Relaxed structures from a DFT study of Rh on W's site at the 1/2⟨111⟩ edge dislocation in W (Im-3m)

They can include metastable forms and reference structures, such as a clean host or a free molecule. Learned potentials proposed many of the starting structures, and made any amorphous part.

The defect in the dipole's cell (RhW608), relaxed in PBEsol with the first 429 atoms held:
609
Lattice="39.8148 0 0 0.4843 31.2347 -2.5757 0 0 7.7272" pbc="T T T"
W 19.298 15.622 -1.289
W 0.711 15.689 -1.291
W 3.355 15.82 -1.294
W 16.659 15.759 -1.286
W 6.01 15.929 -1.294
W 14.012 15.882 -1.284
W 8.679 15.984 -1.291
W 11.351 15.967 -1.287
W 0.592 20.234 -1.29
W 3.272 20.339 -1.292
W 16.762 20.297 -1.286
W 5.967 20.417 -1.292
W 11.377 20.444 -1.288
W 14.076 20.389 -1.286
W 8.672 20.455 -1.29
W 3.152 24.807 -1.289
W 16.925 24.777 -1.291
W 5.909 24.88 -1.291
W 8.663 24.918 -1.29
W 11.415 24.911 -1.289
W 14.168 24.861 -1.289
W 40.011 29.091 -1.287
W 3.028 29.21 -1.289
W 17.08 29.177 -1.29
W 5.849 29.31 -1.29
W 14.257 29.289 -1.29
W 8.653 29.368 -1.291
W 11.45 29.361 -1.29
W 5.374 9.097 -0.057
W 7.901 9.272 -0.063
W 0.574 0.068 -0.001
W 17.627 0.074 -0.002
W 3.426 0.197 -0.001
W 14.772 0.211 -0.003
W 6.273 0.311 -0.003
W 11.928 0.324 0
W 9.102 0.365 -0.002
W 26.237 4.12 -0.001
W 29.012 4.095 0
W 31.789 4.123 0.001
W 23.455 4.192 0
W 34.573 4.195 0
W 20.657 4.295 0.002
W 37.372 4.295 -0.003
W 0.37 4.408 -0.006
W 17.84 4.415 0.005
W 3.21 4.536 -0.01
W 14.991 4.553 0.006
W 6.105 4.687 -0.01
W 12.079 4.715 -0.001
W 9.093 4.819 0
W 23.569 8.638 -0.002
W 26.292 8.576 -0.002
W 29.019 8.553 -0.001
W 31.748 8.574 0.001
W 34.474 8.634 0.002
W 20.855 8.729 0.001
W 37.193 8.722 -0.002
W 18.154 8.838 0.008
W 39.901 8.827 -0.008
W 2.76 8.949 -0.023
W 15.489 8.968 0.026
W 10.375 9.293 0.041
W 29.024 13.022 -0.001
W 31.713 13.048 0.002
W 23.664 13.137 -0.005
W 26.338 13.055 -0.004
W 34.39 13.124 0.003
W 37.052 13.234 0.002
W 21.007 13.252 -0.003
W 18.364 13.384 -0.001
W 39.701 13.363 0
W 2.523 13.502 -0.004
W 15.731 13.528 0.002
W 5.157 13.643 -0.005
W 7.801 13.742 -0.004
W 13.098 13.666 0.002
W 10.452 13.753 0
W 18.472 17.949 0.001
W 39.592 17.923 -0.003
W 2.43 18.047 -0.005
W 5.097 18.148 -0.005
W 15.82 18.071 0.002
W 7.779 18.21 -0.003
W 10.468 18.217 0
W 13.151 18.166 0.002
W 18.644 22.481 -0.005
W 2.308 22.552 -0.002
W 5.031 22.632 -0.004
W 15.933 22.578 -0.001
W 7.758 22.681 -0.003
W 10.486 22.687 -0.001
W 13.212 22.651 0
W 18.875 26.91 -0.005
W 2.158 26.983 0
W 16.072 27.02 -0.002
W 4.952 27.076 -0.002
W 7.733 27.134 -0.003
W 10.508 27.145 -0.002
W 13.285 27.104 -0.001
W 38.972 31.217 -0.001
W 12.895 9.13 0.063
W 7.845 6.914 1.249
W 22.458 2.027 1.288
W 36.509 2.071 1.286
W 19.623 2.152 1.289
W 39.346 2.193 1.285
W 2.385 2.325 1.284
W 16.77 2.29 1.288
W 13.895 2.44 1.286
W 5.261 2.468 1.286
W 8.141 2.579 1.282
W 11.014 2.568 1.288
W 28.098 6.325 1.287
W 30.85 6.332 1.288
W 22.591 6.436 1.289
W 25.346 6.362 1.287
W 33.605 6.383 1.288
W 19.829 6.534 1.292
W 36.365 6.465 1.286
W 17.058 6.646 1.3
W 39.13 6.564 1.281
W 2.091 6.674 1.271
W 4.908 6.789 1.259
W 14.248 6.765 1.31
W 11.331 6.902 1.325
W 25.418 10.831 1.284
W 28.12 10.79 1.286
W 30.826 10.796 1.288
W 33.528 10.847 1.29
W 22.728 10.913 1.284
W 36.219 10.936 1.29
W 20.054 11.022 1.287
W 38.894 11.047 1.287
W 17.401 11.149 1.293
W 1.731 11.175 1.279
W 4.355 11.326 1.27
W 14.775 11.3 1.302
W 6.958 11.479 1.267
W 9.565 11.543 1.288
W 12.173 11.461 1.306
W 22.818 15.442 1.283
W 36.124 15.464 1.291
W 20.178 15.576 1.285
W 38.766 15.598 1.287
W 1.592 15.734 1.284
W 17.539 15.714 1.289
W 14.896 15.844 1.292
W 4.239 15.86 1.281
W 12.24 15.945 1.29
W 6.899 15.955 1.283
W 9.57 15.986 1.287
W 1.483 20.271 1.284
W 17.653 20.261 1.288
W 4.169 20.369 1.283
W 6.868 20.435 1.285
W 12.278 20.431 1.289
W 14.973 20.361 1.29
W 9.574 20.457 1.287
W 1.309 24.746 1.289
W 17.845 24.745 1.283
W 4.072 24.835 1.286
W 15.086 24.836 1.286
W 6.828 24.898 1.285
W 9.58 24.921 1.286
W 12.332 24.899 1.287
W 1.141 29.131 1.288
W 18.025 29.135 1.285
W 3.97 29.246 1.286
W 6.786 29.336 1.285
W 12.383 29.343 1.285
W 15.196 29.255 1.286
W 9.586 29.374 1.285
W 3.644 8.994 2.544
W 6.228 9.16 2.504
W 8.746 9.3 2.54
W 18.579 0.028 2.575
W 1.525 0.112 2.575
W 4.377 0.238 2.574
W 15.724 0.166 2.573
W 7.218 0.338 2.571
W 12.874 0.291 2.574
W 10.042 0.362 2.574
W 27.163 4.106 2.575
W 29.937 4.099 2.576
W 32.716 4.143 2.576
W 24.384 4.164 2.575
W 35.505 4.226 2.575
W 21.591 4.258 2.577
W 38.308 4.331 2.572
W 1.313 4.449 2.568
W 18.781 4.373 2.579
W 15.946 4.505 2.583
W 4.167 4.583 2.566
W 7.089 4.737 2.574
W 13.058 4.661 2.581
W 10.076 4.81 2.566
W 24.476 8.614 2.573
W 27.2 8.563 2.574
W 29.928 8.555 2.576
W 32.656 8.59 2.577
W 21.758 8.696 2.575
W 35.381 8.661 2.577
W 19.052 8.8 2.581
W 38.098 8.755 2.572
W 0.982 8.865 2.564
W 16.375 8.921 2.593
W 13.754 9.07 2.625
W 11.222 9.255 2.642
W 27.232 13.038 2.573
W 29.921 13.024 2.576
W 24.554 13.105 2.571
W 32.607 13.068 2.578
W 21.891 13.211 2.572
W 35.28 13.158 2.579
W 19.244 13.339 2.574
W 37.936 13.276 2.577
W 0.766 13.408 2.574
W 16.608 13.479 2.577
W 3.401 13.55 2.571
W 13.976 13.623 2.578
W 6.037 13.683 2.571
W 11.336 13.732 2.577
W 8.685 13.758 2.573
W 19.353 17.905 2.576
W 0.66 17.966 2.572
W 16.705 18.033 2.577
W 3.317 18.084 2.57
W 14.043 18.138 2.578
W 5.99 18.174 2.571
W 8.675 18.219 2.573
W 11.364 18.205 2.576
W 0.498 22.487 2.577
W 16.838 22.548 2.574
W 3.215 22.581 2.572
W 14.12 22.63 2.576
W 5.939 22.653 2.572
W 8.667 22.688 2.573
W 11.395 22.68 2.575
W 3.09 27.016 2.574
W 17.005 26.986 2.572
W 5.88 27.1 2.573
W 8.658 27.144 2.573
W 11.433 27.137 2.574
W 14.212 27.08 2.574
W 20.015 31.216 2.575
W 3.022 6.712 3.841
W 5.87 6.835 3.829
W 5.223 11.382 3.842
W 7.826 11.514 3.846
W 20.57 2.109 3.864
W 37.454 2.111 3.861
W 0.48 2.236 3.86
W 17.724 2.243 3.864
W 3.342 2.372 3.86
W 14.856 2.39 3.862
W 6.223 2.512 3.862
W 11.973 2.532 3.86
W 9.099 2.584 3.859
W 26.263 6.345 3.862
W 29.015 6.322 3.863
W 31.768 6.345 3.864
W 23.51 6.408 3.863
W 34.524 6.407 3.863
W 20.75 6.499 3.866
W 37.286 6.497 3.86
W 0.238 6.599 3.854
W 17.984 6.607 3.872
W 15.193 6.724 3.884
W 8.96 6.919 3.85
W 12.319 6.864 3.899
W 26.318 10.813 3.861
W 29.022 10.786 3.862
W 31.728 10.808 3.864
W 23.624 10.882 3.859
W 34.427 10.874 3.866
W 20.943 10.983 3.861
W 37.113 10.971 3.865
W 18.283 11.105 3.866
W 39.78 11.088 3.86
W 2.609 11.222 3.852
W 15.648 11.246 3.874
W 13.041 11.413 3.883
W 10.437 11.53 3.874
W 21.058 15.53 3.86
W 37.005 15.508 3.865
W 39.646 15.643 3.862
W 18.419 15.668 3.863
W 2.473 15.778 3.858
W 15.778 15.802 3.867
W 5.124 15.897 3.857
W 13.127 15.916 3.867
W 7.788 15.974 3.86
W 10.46 15.981 3.864
W 18.542 20.222 3.863
W 2.377 20.306 3.859
W 15.868 20.331 3.865
W 5.068 20.395 3.859
W 7.77 20.447 3.861
W 13.178 20.412 3.865
W 10.476 20.453 3.863
W 2.231 24.778 3.863
W 16.005 24.808 3.861
W 4.99 24.859 3.861
W 7.746 24.911 3.861
W 10.498 24.919 3.862
W 13.25 24.882 3.862
W 18.971 29.092 3.86
W 2.086 29.171 3.863
W 16.137 29.217 3.861
W 4.91 29.28 3.861
W 13.319 29.319 3.861
W 7.72 29.356 3.861
W 10.518 29.371 3.861
W 16.676 0.12 5.149
W 5.325 0.277 5.149
W 13.822 0.253 5.149
W 8.161 0.356 5.148
W 36.438 4.259 5.149
W 39.246 4.369 5.146
W 2.259 4.491 5.142
W 5.133 4.634 5.141
W 11.078 4.768 5.137
W 25.384 8.593 5.149
W 39.001 8.79 5.146
W 1.873 8.905 5.135
W 4.513 9.043 5.108
W 7.064 9.223 5.073
W 28.128 13.027 5.149
W 25.445 13.078 5.147
W 22.777 13.173 5.147
W 20.125 13.295 5.148
W 1.645 13.455 5.149
W 4.278 13.598 5.146
W 6.918 13.717 5.147
W 38.711 17.879 5.149
W 1.544 18.008 5.147
W 4.206 18.118 5.146
W 6.884 18.195 5.147
W 17.742 22.515 5.148
W 4.122 22.608 5.147
W 6.848 22.669 5.148
W 17.939 26.949 5.147
W 6.806 27.119 5.148
W 9.583 27.148 5.149
W 15.141 27.052 5.149
W 39.438 0.025 5.15
W 2.475 0.155 5.151
W 10.984 0.347 5.151
W 25.311 4.14 5.151
W 28.088 4.098 5.151
W 30.863 4.108 5.152
W 22.524 4.224 5.152
W 33.644 4.167 5.151
W 19.72 4.334 5.154
W 16.896 4.459 5.158
W 14.028 4.606 5.156
W 8.095 4.783 5.159
W 28.11 8.556 5.15
W 30.838 8.562 5.152
W 33.565 8.611 5.153
W 22.663 8.666 5.15
W 36.287 8.69 5.151
W 19.952 8.763 5.154
W 17.263 8.878 5.163
W 14.616 9.017 5.187
W 12.057 9.2 5.225
W 9.556 9.3 5.156
W 30.817 13.033 5.152
W 33.499 13.094 5.154
W 36.167 13.195 5.154
W 38.819 13.319 5.152
W 17.486 13.431 5.151
W 14.854 13.577 5.154
W 12.218 13.703 5.154
W 9.568 13.762 5.15
W 20.233 17.86 5.15
W 17.589 17.992 5.153
W 14.932 18.106 5.154
W 9.572 18.221 5.15
W 12.259 18.189 5.153
W 1.403 22.52 5.151
W 15.027 22.606 5.151
W 9.577 22.69 5.15
W 12.304 22.668 5.151
W 1.223 26.947 5.152
W 4.022 27.047 5.15
W 12.358 27.123 5.15
W 35.567 2.032 6.438
W 21.515 2.067 6.44
W 18.675 2.197 6.44
W 38.399 2.151 6.436
W 1.431 2.28 6.436
W 15.814 2.339 6.439
W 4.301 2.42 6.437
W 12.933 2.49 6.436
W 7.182 2.55 6.436
W 10.057 2.582 6.439
W 27.181 6.332 6.438
W 29.933 6.325 6.439
W 24.428 6.383 6.439
W 32.686 6.362 6.44
W 35.444 6.435 6.438
W 21.671 6.467 6.441
W 38.208 6.53 6.435
W 1.163 6.636 6.426
W 18.907 6.569 6.446
W 3.961 6.749 6.413
W 6.849 6.882 6.393
W 27.219 10.799 6.437
W 29.924 10.788 6.439
W 32.629 10.825 6.441
W 21.835 10.947 6.436
W 24.52 10.855 6.435
W 35.324 10.903 6.442
W 38.005 11.008 6.439
W 0.849 11.131 6.433
W 19.167 11.063 6.44
W 16.523 11.196 6.447
W 3.483 11.273 6.424
W 6.089 11.435 6.417
W 8.694 11.537 6.429
W 21.938 15.485 6.435
W 37.886 15.553 6.44
W 16.128 6.685 6.456
W 13.293 6.811 6.466
W 10.273 6.922 6.451
W 13.906 11.357 6.457
W 11.304 11.501 6.455
W 29.908 19.719 -1.277
W 27.307 19.757 -1.306
W 32.513 19.804 -1.266
W 24.696 19.892 -1.311
W 22.077 20.049 -1.298
W 35.119 19.965 -1.273
W 37.751 20.11 -1.283
W 19.431 20.181 -1.29
W 28.176 24.29 -1.34
W 25.277 24.437 -1.323
W 34.627 24.49 -1.26
W 22.461 24.559 -1.31
W 37.434 24.606 -1.274
W 0.388 24.713 -1.284
W 19.687 24.674 -1.297
W 28.529 28.651 -1.293
W 31.405 28.678 -1.285
W 25.657 28.756 -1.287
W 34.287 28.813 -1.285
W 22.777 28.907 -1.29
W 19.918 29.048 -1.292
W 37.159 28.96 -1.286
W 31.744 24.354 -1.23
W 26.546 22.048 -0.08
W 26.384 17.549 -0.005
W 29.031 17.493 0
W 31.679 17.528 0.004
W 34.319 17.641 0.003
W 23.745 17.67 -0.006
W 21.113 17.813 -0.002
W 36.953 17.785 0.001
W 29.04 22.022 -0.002
W 23.98 22.227 -0.037
W 34.094 22.19 0.047
W 36.729 22.335 0.016
W 21.334 22.366 -0.015
W 39.412 22.451 0.004
W 30.49 26.45 -0.017
W 27.507 26.476 0.011
W 24.559 26.641 -0.007
W 33.453 26.6 0.016
W 36.331 26.748 0.009
W 21.693 26.786 -0.01
W 39.164 26.873 0.003
W 27.609 30.896 -0.002
W 30.43 30.878 0.003
W 24.771 30.993 -0.001
W 33.265 30.958 0.001
W 21.918 31.125 0
W 36.116 31.084 -0.001
W 31.549 22.012 0.075
W 26.257 24.376 1.242
W 25.276 1.926 1.288
W 28.079 1.869 1.288
W 30.874 1.884 1.288
W 33.682 1.959 1.289
W 25.471 15.331 1.282
W 28.137 15.267 1.284
W 30.807 15.273 1.29
W 33.472 15.345 1.292
W 28.173 19.745 1.269
W 25.563 19.835 1.265
W 30.772 19.752 1.306
W 33.382 19.849 1.309
W 22.952 19.999 1.274
W 35.994 20.014 1.299
W 20.315 20.139 1.283
W 38.634 20.152 1.29
Rh 29.501 24.368 1.273
W 32.717 24.384 1.332
W 23.394 24.521 1.262
W 35.572 24.529 1.311
W 20.609 24.636 1.276
W 38.358 24.643 1.297
W 29.489 28.64 1.289
W 26.616 28.715 1.285
W 32.364 28.721 1.292
W 23.732 28.86 1.284
W 35.248 28.865 1.29
W 20.868 29.002 1.285
W 38.113 29.005 1.289
W 27.394 21.998 2.504
W 24.853 22.177 2.525
W 27.265 17.519 2.57
W 29.913 17.495 2.574
W 24.624 17.625 2.57
W 32.559 17.561 2.579
W 35.198 17.687 2.579
W 21.991 17.766 2.573
W 37.832 17.831 2.576
W 29.9 22.026 2.583
W 34.968 22.24 2.609
W 22.224 22.323 2.556
W 19.545 22.443 2.568
W 37.621 22.376 2.588
W 28.49 26.44 2.593
W 31.471 26.481 2.567
W 25.523 26.592 2.559
W 34.416 26.649 2.583
W 22.643 26.742 2.564
W 37.281 26.791 2.583
W 19.811 26.871 2.569
W 40.101 26.911 2.578
W 28.553 30.877 2.574
W 31.374 30.898 2.579
W 25.719 30.954 2.575
W 34.214 30.998 2.577
W 22.869 31.08 2.576
W 37.067 31.128 2.575
W 32.398 22.061 2.655
W 26.432 19.791 3.84
W 23.826 19.95 3.847
W 27.231 24.348 3.805
W 24.34 24.482 3.832
W 21.532 24.598 3.847
W 26.213 1.9 3.863
W 29.01 1.868 3.864
W 31.807 1.903 3.865
W 23.399 1.991 3.864
W 34.623 1.994 3.863
W 26.359 15.304 3.858
W 29.027 15.262 3.862
W 31.696 15.29 3.866
W 23.703 15.403 3.858
W 34.357 15.382 3.869
W 29.039 19.716 3.852
W 31.639 19.768 3.88
W 34.25 19.907 3.884
W 21.197 20.095 3.856
W 36.87 20.064 3.872
W 39.52 20.194 3.863
W 30.796 24.294 3.915
W 33.691 24.445 3.897
W 36.504 24.567 3.883
W 18.766 24.709 3.857
W 39.281 24.678 3.87
W 27.575 28.673 3.861
W 30.45 28.653 3.87
W 24.693 28.807 3.861
W 33.323 28.762 3.863
W 36.203 28.912 3.865
W 21.821 28.957 3.86
W 39.062 29.048 3.866
W 28.148 17.5 5.147
W 25.504 17.585 5.147
W 22.868 17.718 5.146
W 28.233 21.953 5.092
W 25.712 22.125 5.089
W 23.109 22.278 5.123
W 20.443 22.404 5.141
W 26.495 26.532 5.146
W 23.594 26.695 5.139
W 20.752 26.83 5.143
W 26.665 30.919 5.148
W 30.796 17.506 5.155
W 33.439 17.599 5.154
W 36.075 17.736 5.155
W 30.71 21.962 5.215
W 33.234 22.138 5.212
W 35.842 22.29 5.177
W 38.513 22.415 5.159
W 29.488 26.394 5.152
W 32.48 26.539 5.158
W 35.381 26.702 5.162
W 38.223 26.834 5.157
W 29.492 30.869 5.152
W 32.319 30.923 5.155
W 23.82 31.035 5.152
W 35.165 31.04 5.15
W 20.966 31.17 5.151
W 38.019 31.172 5.15
W 27.145 1.882 6.44
W 29.941 1.871 6.441
W 32.745 1.929 6.44
W 24.339 1.955 6.438
W 27.247 15.281 6.435
W 29.917 15.263 6.439
W 32.584 15.316 6.444
W 24.586 15.365 6.433
W 35.24 15.421 6.443
